Relaxed crystal structures

Cu2HgSnTe3Se (Cm), relaxed in r2SCAN:
{"group": "Cm", "cell": {"a": 8.707, "b": 8.722, "c": 7.448, "beta": 125.39}, "sites": [["Cu", "4b", 0, 0.2368, 0], ["Hg", "2a", 0.4908, 0, 0.4841], ["Sn", "2a", 0.005, 0, 0.4811], ["Te", "2a", 0.6095, 0, 0.2005], ["Te", "4b", 0.1388, 0.2467, 0.7749], ["Se", "2a", 0.1046, 0, 0.2103]]}

Cu2BeSnSe4 (I-4), relaxed in r2SCAN:
{"group": "I-4", "cell": {"a": 5.593, "c": 11.016}, "sites": [["Cu", "2a", 0, 0, 0], ["Cu", "2c", 0, 0.5, 0.25], ["Be", "2b", 0, 0, 0.5], ["Sn", "2d", 0, 0.5, 0.75], ["Se", "8g", 0.224, 0.2507, 0.3871]]}

CuGaTeSe (Pmm2), relaxed in r2SCAN:
{"group": "Pmm2", "cell": {"a": 4.068, "b": 4.133, "c": 5.831}, "sites": [["Cu", "1a", 0, 0, 0], ["Ga", "1d", 0.5, 0.5, 0.4609], ["Se", "1b", 0, 0.5, 0.215], ["Te", "1c", 0.5, 0, 0.7372]]}

CuGaTeSe (I212121), relaxed in r2SCAN:
{"group": "I2_12_12_1", "cell": {"a": 5.816, "b": 5.845, "c": 11.54}, "sites": [["Cu", "4c", 0, 0.25, 0.1125], ["Ga", "4c", 0, 0.25, 0.6182], ["Te", "4a", 0.7648, 0, 0.25], ["Se", "4b", 0.25, 0.9996, 0]]}
